Relaxed structures: Im-3m Na(111) on P-3m1 PtSe2(0001)

3 cells of Na(111) on 7 of PtSe2(0001), with [11-2] along [5-4-10]; the film is strained by −3.7% and −3.7% in the plane and +2.7% along its normal. The learned potential PET-MAD placed the film on the substrate, for up to three pairs of terminations. DFT then relaxed up to 6 Å on each side of the interface, with the rest of the substrate held and the rest of the film rigid, and the same atoms of each slab alone.

The interface (Na30Pt21Se42), relaxed in r2SCAN+rVV10:
93
Lattice="-1.8651 9.6915 0 -7.4606 -6.461 0 0 0 40.32" pbc="T T F"
Se -7.455 -2.155 7.143
Se -3.725 -2.155 7.143
Se -5.59 1.076 7.143
Se -1.86 1.076 7.143
Se -7.455 4.306 7.143
Se -3.725 4.306 7.143
Se -1.86 7.537 7.143
Pt -5.59 -3.232 8.448
Pt -7.455 -0.001 8.448
Pt -3.725 -0.001 8.448
Pt -9.32 3.23 8.448
Pt -5.59 3.23 8.448
Pt -1.86 3.229 8.448
Pt -3.725 6.46 8.448
Se -7.458 -4.309 9.735
Se -5.593 -1.078 9.735
Se -1.863 -1.078 9.735
Se -7.458 2.153 9.735
Se -3.728 2.153 9.735
Se -5.593 5.383 9.735
Se -1.863 5.383 9.735
Se -7.461 -2.154 12.434
Se -3.73 -2.154 12.434
Se -5.595 1.077 12.434
Se -1.865 1.077 12.434
Se -7.461 4.307 12.434
Se -3.73 4.307 12.434
Se -1.865 7.538 12.434
Pt -5.595 -3.231 13.737
Pt -7.461 0 13.737
Pt -3.73 0 13.737
Pt 0 0 13.737
Pt -5.595 3.231 13.737
Pt -1.865 3.231 13.737
Pt -3.73 6.461 13.737
Se -7.461 -4.307 15.04
Se -5.595 -1.077 15.04
Se -1.865 -1.077 15.04
Se -7.461 2.154 15.04
Se -3.73 2.154 15.04
Se -5.595 5.384 15.04
Se -1.865 5.384 15.04
Se -7.47 -2.154 17.635
Se -3.738 -2.162 17.622
Se -5.608 1.075 17.62
Se -1.868 1.076 17.622
Se -7.471 4.304 17.627
Se -3.735 4.306 17.636
Se -1.879 7.531 17.637
Pt -5.606 -3.232 18.927
Pt -7.466 -0.003 18.931
Pt -3.739 -0.004 18.908
Pt -0.01 -0.007 18.929
Pt -5.603 3.227 18.924
Pt -1.873 3.224 18.934
Pt -3.744 6.46 18.937
Se -7.464 -4.329 20.311
Se -5.584 -1.076 20.301
Se -1.896 -1.063 20.303
Se -3.749 2.121 20.299
Se -7.463 2.159 20.307
Se -5.628 5.375 20.308
Se -1.876 5.377 20.317
Na -7.406 -2.167 22.267
Na -3.784 4.245 22.261
Na -1.907 7.582 22.265
Na -3.669 -2.255 22.395
Na -5.709 1.048 22.405
Na -1.839 1.188 22.42
Na -7.479 4.295 22.474
Na -3.735 -0.058 25.037
Na -1.891 5.332 24.959
Na -6.078 -2.915 25.549
Na -5.033 3.378 25.553
Na -1.963 9.063 25.554
Na -6.8 0.68 26.923
Na -1.573 2.228 26.936
Na -4.724 6.607 26.932
Na -3.743 -0.054 28.314
Na -7.473 4.253 28.314
Na -1.878 5.33 28.314
Na -6.23 -2.208 29.602
Na -4.365 3.176 29.602
Na -2.5 8.56 29.602
Na -6.852 1.021 30.879
Na -1.257 2.098 30.879
Na -4.987 6.406 30.879
Na -3.739 -0.053 31.894
Na -7.469 4.255 31.894
Na -1.874 5.331 31.894
Na -6.218 -2.207 33.227
Na -4.353 3.177 33.227
Na -2.487 8.561 33.227

The strained slab of Im-3m Na(111) alone (Na30), relaxed in r2SCAN+rVV10:
30
Lattice="-1.8651 9.6915 0 -7.4606 -6.461 0 0 0 24" pbc="T T F"
Na -6.222 -2.204 6.5
Na -4.343 3.173 6.511
Na -2.496 8.56 6.505
Na -6.845 1.023 7.909
Na -1.236 2.106 7.913
Na -4.986 6.408 7.907
Na -3.732 -0.051 8.856
Na -7.461 4.246 8.861
Na -1.877 5.332 8.851
Na -6.228 -2.209 10.163
Na -4.358 3.174 10.171
Na -2.497 8.558 10.167
Na -6.849 1.021 11.493
Na -1.252 2.1 11.493
Na -4.988 6.404 11.49
Na -3.743 -0.056 12.586
Na -7.473 4.251 12.586
Na -1.878 5.328 12.586
Na -6.23 -2.21 13.874
Na -4.365 3.174 13.874
Na -2.499 8.558 13.874
Na -6.852 1.019 15.151
Na -1.256 2.096 15.151
Na -4.987 6.404 15.151
Na -3.739 -0.055 16.167
Na -7.469 4.253 16.167
Na -1.874 5.329 16.167
Na -6.218 -2.209 17.5
Na -4.352 3.175 17.5
Na -2.487 8.559 17.5
